Relaxed surfaces of Ag9Cu3V4O16 (P1)

Miller indices refer to the conventional cell with roughly a = 5.5 Å, b = 9.9 Å, c = 10.1 Å, alpha = 87.9°, beta = 112.7°, gamma = 62.8°. A slab's termination, or an adsorbate's site, needn't be the most stable one. Unless it was free, the lattice is the bulk crystal's, which may come from another functional.

A (021) slab (27 Ag, 9 Cu, 48 O and 12 V atoms), relaxed in r2SCAN with the first 37 atoms held:
96
Lattice="5.5124 0 0 1.428 18.4829 0 0 0 27.4737" pbc="T T F"
O 4.834 2.278 11.433
O 1.516 0.489 11.639
Ag 0.764 6.292 11.579
Ag 1.523 15.391 11.595
O 2.352 10.037 11.737
O 2.775 7.32 12.188
Cu 2.285 11.83 12.291
O 3.388 16.382 12.359
Ag 1.608 2.531 12.492
V 3.083 8.895 12.807
O 4.804 9.159 12.842
V 3.699 18.013 12.827
O 5.408 18.322 12.826
O 1.572 4.633 13.079
O 2.339 13.523 13.051
Ag 3.77 5.718 13.311
Ag 4.451 14.844 13.435
Ag 4.372 2.006 13.745
Ag 5.544 11.144 13.773
Ag 6.385 16.868 14.146
Ag 5.696 7.708 14.207
O 2.371 8.997 14.39
O 3.004 18.288 14.418
O 4.695 4.234 14.594
O 5.452 13.347 14.578
V 1.642 13.648 14.639
V 0.888 4.566 14.658
Cu 1.623 1.546 15.067
Cu 2.422 10.709 15.146
O 1.923 15.242 15.233
O 1.175 6.111 15.372
O 1.65 3.335 15.607
O 2.334 12.5 15.732
Ag 3.108 7.129 15.895
O 4.529 10.711 15.938
Ag 3.777 16.513 15.878
O 3.937 1.776 16.037
O 5.723 8.921 7.384
O 6.409 18.35 7.498
Ag 4.774 14.844 7.761
O 1.398 15.592 7.838
O 0.707 6.3 8.057
Ag 5.69 10.823 8.117
Cu 4.976 1.506 8.254
V 0.924 7.899 8.529
V 1.61 17.197 8.504
O 3.313 17.509 8.645
O 2.617 8.294 8.685
O 5.62 12.85 8.695
O 5.001 3.238 8.772
Ag 2.289 14.033 8.957
Ag 1.527 4.705 9.086
Ag 2.38 1.033 9.333
Ag 3.061 10.268 9.392
Ag 3.569 6.678 9.778
O 2.474 3.091 10.119
O 5.651 8.081 10.129
O 3.15 12.448 10.091
Ag 4.134 16.116 10.092
O 6.367 17.233 10.088
V 4.19 3.412 10.285
V 4.862 12.794 10.271
Cu 4.937 0.488 10.815
Cu 5.633 9.811 10.781
O 4.437 4.982 10.901
O 5.119 14.331 11.008
O 5.568 11.611 11.28
O 5.756 17.56 16.516
Cu 3.807 3.546 16.603
O 4.952 8.17 16.743
Ag 4.542 12.809 16.739
V 4.589 0.653 17.154
V 5.212 9.793 17.213
O 0.8 0.925 17.323
O 3.759 5.254 17.301
O 1.418 10.138 17.362
O 4.467 14.9 17.461
Ag 6.717 15.774 17.458
Ag 5.873 6.554 17.835
Ag 0.854 3.049 18.056
Ag 1.645 12.208 18.137
Ag 2.429 8.529 18.46
Ag 2.998 17.86 18.577
O 3.789 0.728 18.728
O 4.386 10.148 18.705
O 1.355 4.959 18.848
O 2.061 14.273 18.779
V 3.058 5.318 18.926
V 3.711 14.738 19.015
Cu 3.828 2.501 19.208
Cu 4.468 11.867 19.244
O 3.291 6.888 19.481
Ag 5.921 17.169 19.693
O 3.817 16.317 19.783
O 3.823 4.145 19.921
O 4.507 13.541 19.92

A (021) slab (27 Ag, 9 Cu, 48 O and 12 V atoms), relaxed in r2SCAN with the first 37 atoms held:
96
Lattice="5.5124 0 0 1.428 18.4829 0 0 0 27.3111" pbc="T T F"
O 5.577 11.596 11.307
O 4.834 2.278 11.433
O 1.516 0.489 11.639
Ag 0.764 6.292 11.579
Ag 1.523 15.391 11.595
O 2.352 10.037 11.737
O 2.775 7.32 12.188
Cu 2.285 11.83 12.291
O 3.388 16.382 12.359
Ag 1.608 2.531 12.492
V 3.083 8.895 12.807
O 4.804 9.159 12.842
V 3.699 18.013 12.827
O 5.408 18.322 12.826
O 1.572 4.633 13.079
O 2.339 13.523 13.051
Ag 3.77 5.718 13.311
Ag 4.451 14.844 13.435
Ag 4.372 2.006 13.745
Ag 5.544 11.144 13.773
Ag 6.385 16.868 14.146
Ag 5.696 7.708 14.207
O 2.371 8.997 14.39
O 3.004 18.288 14.418
O 4.695 4.234 14.594
O 5.452 13.347 14.578
V 1.642 13.648 14.639
V 0.888 4.566 14.658
Cu 1.623 1.546 15.067
Cu 2.422 10.709 15.146
O 1.923 15.242 15.233
O 1.175 6.111 15.372
O 1.65 3.335 15.607
O 2.334 12.5 15.732
Ag 3.108 7.129 15.895
O 4.529 10.711 15.938
Ag 3.777 16.513 15.878
O 5.645 8.893 7.337
O 6.41 18.39 7.484
Ag 4.156 5.384 7.811
Ag 4.771 14.844 7.789
O 1.381 15.616 7.817
O 0.724 6.247 7.906
Ag 5.657 10.8 8.133
Cu 4.985 1.543 8.239
V 0.884 7.901 8.457
V 1.596 17.212 8.488
O 2.553 8.333 8.595
O 3.294 17.512 8.638
O 5.032 3.301 8.724
O 5.649 12.818 8.708
Ag 2.297 14.05 8.948
Ag 1.66 4.721 9.001
Ag 2.479 0.981 9.396
Ag 2.983 10.309 9.388
Ag 3.448 6.86 10.003
O 2.514 3.114 10.094
O 5.636 8.062 10.05
O 3.163 12.439 10.089
Ag 4.111 16.115 10.113
O 6.348 17.246 10.068
V 4.224 3.411 10.294
V 4.878 12.778 10.283
Cu 4.953 0.48 10.844
Cu 5.634 9.785 10.792
O 4.478 4.989 10.886
O 5.134 14.313 10.994
O 3.935 1.752 15.969
O 5.809 17.556 16.471
Cu 3.806 3.52 16.581
O 4.975 8.149 16.677
Ag 4.553 12.803 16.751
V 4.626 0.636 17.115
O 3.747 5.237 17.248
V 5.227 9.775 17.191
O 0.838 0.947 17.263
O 1.431 10.125 17.322
O 4.492 14.891 17.369
Ag 6.643 15.897 17.657
Ag 5.86 6.553 17.84
Ag 0.959 2.977 18.109
Ag 1.615 12.205 18.146
Ag 2.429 8.54 18.438
Ag 3.139 17.851 18.502
O 3.809 0.781 18.622
O 4.412 10.084 18.685
O 2.048 14.246 18.685
O 1.355 4.943 18.817
V 3.057 5.318 18.883
V 3.703 14.721 18.945
Cu 3.827 2.527 19.126
Cu 4.465 11.819 19.218
O 3.302 6.891 19.42
O 3.774 16.232 19.676
O 3.845 4.16 19.864
O 4.489 13.492 19.858

A (12-1) slab (27 Ag, 9 Cu, 48 O and 12 V atoms), relaxed in r2SCAN with the first 37 atoms held:
96
Lattice="9.4469 0 0 -1.1202 10.8542 0 0 0 27.3009" pbc="T T F"
O 7.827 2.305 11.445
O 7.306 7.886 11.359
Ag 1.766 6.578 11.477
O 5.589 5.326 11.619
O 5.247 10.612 11.552
Ag 2.507 1.436 11.805
O 2.58 10.176 11.899
O 2.937 4.667 12.165
Ag 8.38 0.02 12.281
Ag 7.668 5.528 12.293
V 4.087 10.011 12.678
V 4.545 4.625 12.793
O 0.931 0.184 13.012
O 0.258 5.538 13.038
O 4.453 8.328 13.025
O 5.057 2.983 13.054
Cu 1.61 3.728 13.104
Ag 1.198 9.044 13.208
Ag 7.499 2.818 13.607
Ag 6.799 8.191 13.622
O 5.223 0.115 14.125
Cu 3.234 7.401 14.079
Cu 3.913 1.988 14.151
O 0.485 2.736 14.198
O 4.619 5.576 14.25
O -0.379 8.015 14.312
V 0.981 1.095 14.482
V 0.284 6.44 14.525
Ag 7.258 0.121 14.941
Ag 6.659 5.495 15.023
O 2.599 1.013 15.089
O 1.919 6.53 15.082
O 9.352 0.391 15.631
O 8.752 5.664 15.717
Ag 2.691 9.937 15.749
O 7.292 3.117 15.823
O 6.514 8.685 15.891
O 4.75 1.804 7.4
O 4.398 7.271 7.409
O 1.685 6.847 7.731
Ag 0.806 8.963 7.779
O 2.125 0.846 7.864
Ag 6.695 1.942 8.09
Ag 6.32 7.395 8.071
V 3.225 6.631 8.446
V 3.701 1.085 8.511
Cu 0.626 0.266 8.735
O 8.289 7.594 8.697
O 8.685 1.99 8.757
O 3.628 4.953 8.816
Ag 0.304 5.645 8.949
O 3.251 10.368 8.922
Ag 5.444 10.08 9.228
Ag 5.779 4.592 9.293
O 7.695 10.154 9.729
Cu 2.351 4.002 9.776
O 7.986 4.553 9.782
O 3.627 2.117 9.945
O 3.19 7.548 9.951
Cu 2.029 9.421 10.016
V 8.729 3.017 10.146
V 8.32 8.561 10.138
O 0.918 3.2 10.657
Ag 5.22 7.549 10.718
Ag 5.674 2.035 10.793
O 0.481 8.586 10.757
Ag 3.444 4.857 16.088
O 4.666 2.684 16.32
Ag -0.11 3.446 16.506
Ag -0.799 8.985 16.517
O 3.915 8.052 16.611
V 6.199 2.567 17.028
V 5.543 8.053 17.173
Ag 2.975 1.575 17.329
O 1.868 3.69 17.287
O 1.239 9.046 17.339
Cu 2.464 7.2 17.435
O 6.591 0.89 17.466
O 6.141 6.426 17.551
Ag 8.77 0.845 17.988
Ag 8.466 6.447 17.963
Cu 4.835 5.405 18.402
O 1.243 6.203 18.413
Cu 5.242 0.076 18.468
O 1.399 0.609 18.542
O 6.281 3.554 18.473
O 5.662 9.068 18.553
V 1.855 4.61 18.77
V 1.106 9.963 18.842
Ag 8.279 3.675 19.151
Ag 7.651 9.008 19.237
O 3.513 4.538 19.368
O 2.707 10.312 19.417
Ag 4.358 2.408 19.515
O 0.78 3.88 19.843
O 0.168 9.075 19.93

A (12-2) slab (36 Ag, 12 Cu, 64 O and 16 V atoms), relaxed in r2SCAN with the first 48 atoms held:
128
Lattice="10.9118 0 0 -2.2765 11.486 0 0 0 28.6798" pbc="T T F"
O 0.574 2.074 12.198
V 2.258 2.481 12.341
O 7.859 4.089 12.343
O 2.506 4.193 12.31
O 6.146 1.821 12.423
V 7.782 2.363 12.434
Ag 4.55 5.374 12.547
O 1.054 6.625 12.5
Ag -2.033 11.101 12.547
Ag 3.462 10.973 12.614
V 1.373 8.29 12.672
Ag 9.74 5.69 12.773
O 6.571 6.529 12.825
V 6.778 8.243 12.815
O 3.085 8.598 12.923
O 8.463 8.657 12.931
O 2.848 1.848 13.833
O 8.453 1.828 13.933
O 0.421 8.934 13.973
Ag 0.625 11.118 13.977
O 5.839 8.944 14.104
Ag 6.129 11.108 14.07
Cu 7.369 5.564 14.224
Ag 2.039 5.728 14.27
Cu 3.882 7.775 14.387
Cu 9.336 7.913 14.41
O -0.087 4.564 14.525
Ag -0.13 2.433 14.592
O 5.43 4.463 14.593
O 10.836 0.277 14.669
Ag 5.23 2.304 14.656
O 5.218 0.114 14.807
O 8.24 4.837 15.693
V -0.988 5.244 15.836
O 4.613 6.852 15.838
O -0.741 6.956 15.804
O 2.9 4.584 15.917
V 4.535 5.126 15.929
Ag 7.909 2.378 16.042
Ag 1.304 8.137 16.042
O 8.72 9.388 15.995
Ag 2.492 2.25 16.109
V -1.873 11.053 16.167
Ag 6.494 8.453 16.268
O 3.325 9.292 16.32
V 3.532 11.006 16.31
O -0.161 11.361 16.418
O 5.217 11.42 16.426
O 4.408 10.533 7.588
Ag -1.024 7.978 7.7
Ag 4.302 8.449 7.696
O -0.755 10.001 7.703
Ag 8.508 0.16 7.809
O 10.694 0.67 7.793
O 9.521 5.967 7.784
O 4.037 6.408 7.755
O 7.496 9.572 8.412
Cu 10.282 2.235 8.492
V -2.061 10.599 8.578
O 5.788 1.348 8.913
O 1.877 10.508 8.864
V 3.441 11.132 8.938
O 3.933 3.953 9.033
Ag 1.542 8.253 9.042
Ag 6.883 7.667 9.104
Ag 7.58 2.597 9.154
V 4.449 5.559 9.154
Ag 1.868 3.084 9.326
V -0.839 5.506 9.292
O 9.72 3.715 9.381
O 6.22 5.64 9.424
O 0.812 6.008 9.459
O -1.684 10.7 10.26
O 3.614 6.235 10.54
O 9.104 6.191 10.539
O 4.112 10.573 10.453
Ag -1.475 8.406 10.64
Ag 4.036 8.367 10.559
Ag 5.161 2.901 10.666
Cu -0.338 2.895 10.854
Cu 7.042 4.892 10.886
Cu 1.669 5.239 10.947
O 3.092 1.78 11.011
Ag 0.799 11.137 10.971
O 8.729 1.685 11.146
Ag 6.378 11.013 11.095
O 0.82 9.004 11.215
O 6.279 8.847 11.304
O -0.374 4.62 17.3
O 10.338 0.227 17.425
O 5.215 4.584 17.427
Ag -0.368 2.408 17.515
O 4.88 0.23 17.622
Ag 5.092 2.417 17.603
Cu 4.096 8.277 17.706
Cu 0.738 10.479 17.747
Ag -1.221 8.456 17.813
Cu 6.11 10.652 17.843
Ag 1.912 5.077 18.148
Ag 7.537 5.21 18.057
O 2.162 7.281 18.106
O 7.556 7.384 18.081
O 7.696 2.984 18.214
O 1.832 2.866 18.472
O 4.952 7.543 19.178
Ag 6.352 0.235 19.325
O 6.773 9.783 19.328
V 6.606 8.053 19.384
O 1.351 9.727 19.364
Ag 4.543 5.318 19.539
O -0.286 7.398 19.536
V 1.345 7.951 19.495
Ag -0.78 5.342 19.7
V 8.256 2.652 19.822
Ag 8.263 11.282 19.935
O 3.972 2.088 20.037
O 9.811 3.27 20.005
O 8.28 0.978 20.053
V 2.252 2.354 20.069
Cu 0.172 10.94 20.06
O 1.434 0.867 20.518
Cu 5.467 2.901 20.511
Ag 7.142 5.455 20.926
O 2.151 7.507 20.901
O 7.179 7.493 20.867
O 7.122 3.387 21.036
Ag 2.085 5.477 21.051
O 1.879 3.481 21.257

A (011) slab (36 Ag, 12 Cu, 64 O and 16 V atoms), relaxed in r2SCAN with the first 48 atoms held:
128
Lattice="11.4911 0 0 -2.8911 10.639 0 0 0 28.8915" pbc="T T F"
V 1.078 3.442 12.522
V -0.368 8.761 12.522
O 2.795 3.611 12.581
O 0.312 5.001 12.591
O 1.349 8.931 12.581
O -1.134 10.321 12.591
Ag 4.403 2.045 12.668
O 7.043 4.449 12.665
Ag 9.418 4.688 12.672
Ag 2.957 7.364 12.668
O 5.598 9.769 12.665
Ag 7.973 10.007 12.672
V 7.767 0.704 12.787
V 6.321 6.023 12.787
O 6.06 0.563 12.986
O 4.614 5.882 12.986
O 0.537 2.506 13.873
O -0.908 7.825 13.873
O 8.424 1.603 14.146
Cu 10.229 2.044 14.07
O 6.979 6.922 14.146
Cu 8.783 7.364 14.07
Ag 6.501 3.289 14.446
Ag 5.055 8.609 14.446
Ag 3.927 4.594 14.575
Ag 2.482 9.913 14.575
Cu 1.696 0.52 14.69
O 3.5 0.954 14.734
Cu 0.25 5.839 14.69
O 2.055 6.273 14.734
O 9.957 5.285 14.874
O 8.512 10.605 14.874
V 4.023 1.818 16.149
O 5.737 1.992 16.079
V 2.577 7.137 16.149
O 4.291 7.312 16.079
Ag 7.595 0.576 16.18
O 10.232 2.819 16.233
O 3.286 3.382 16.209
Ag 6.149 5.896 16.18
O 8.787 8.138 16.233
O 1.84 8.702 16.209
Ag 1.049 2.679 16.322
O 7.82 4.265 16.342
V 9.533 4.412 16.303
Ag -0.396 7.998 16.322
O 6.374 9.585 16.342
V 8.088 9.732 16.303
Ag -2.1 7.817 7.272
Ag 0.307 6.693 7.453
O 8.731 3.971 7.555
O 7.454 8.93 7.599
O 3.903 8.327 7.729
O 5.276 3.064 7.752
Cu 7.004 3.533 7.801
Cu 5.682 8.591 7.794
Ag -0.604 2.612 8.351
O 9.823 0.823 8.671
O -0.395 4.839 8.731
V 9.325 4.848 8.907
O 8.617 6.411 8.934
V 7.874 10.025 8.903
O -1.954 10.328 8.885
Ag 7.663 0.51 9.012
Ag -0.123 9.023 8.984
Ag 6.364 5.932 9.058
V 3.406 7.526 9.141
O 5.476 0.633 9.158
O 3.065 2.166 9.191
V 4.786 2.235 9.152
Ag 1.683 3.889 9.17
O 4.121 5.949 9.17
O 1.654 7.407 9.166
O 8.923 4.086 10.408
O 7.454 9.397 10.464
O 5.303 3.099 10.587
Cu 7.13 3.515 10.588
O 3.843 8.421 10.573
Cu 5.664 8.823 10.602
Ag 2.29 0.801 10.757
Ag 0.921 6.162 10.843
Ag 2.007 10.156 10.892
Ag 3.593 4.889 10.974
O 0.679 2.609 11.063
O -0.729 7.923 11.061
O 8.001 1.542 11.315
Ag 10.123 1.978 11.271
O 6.546 6.864 11.322
Ag 8.691 7.324 11.268
O 3.585 0.979 17.568
O 2.154 6.362 17.637
O 11.457 0.022 17.679
O -1.431 5.291 17.688
Cu 1.777 0.456 17.808
Cu 0.367 5.782 17.82
Ag 7.09 2.989 18.03
Ag 5.756 8.345 18.029
Ag 9.702 1.747 18.136
O 5.513 4.805 18.192
Ag 8.36 7.087 18.213
O 4.016 10.08 18.157
Ag 3.397 4.348 18.423
O -0.365 9.248 18.374
Ag 1.853 9.662 18.37
O 1.235 3.845 18.485
V 7.172 0.242 19.676
O 1.83 1.419 19.702
O 6.309 1.741 19.655
V 5.938 5.543 19.711
O -0.006 6.876 19.662
O 5.248 7.134 19.72
Ag 3.004 7.381 19.708
O 8.87 0.498 19.792
O 7.659 5.585 19.762
Ag 4.091 1.745 19.869
V 1.054 2.915 19.939
Ag 9.24 4.133 19.87
V -0.635 8.483 19.907
Ag 7.555 9.719 19.957
O -0.613 2.768 20.159
O 9.186 8.409 20.157
Ag 1.053 5.652 20.925
O 5.293 4.635 21.011
Cu 1.951 9.544 21.011
O 3.712 9.864 20.95
Cu 3.563 4.195 21.108
O 0.196 9.268 21.198
O 1.828 3.732 21.365
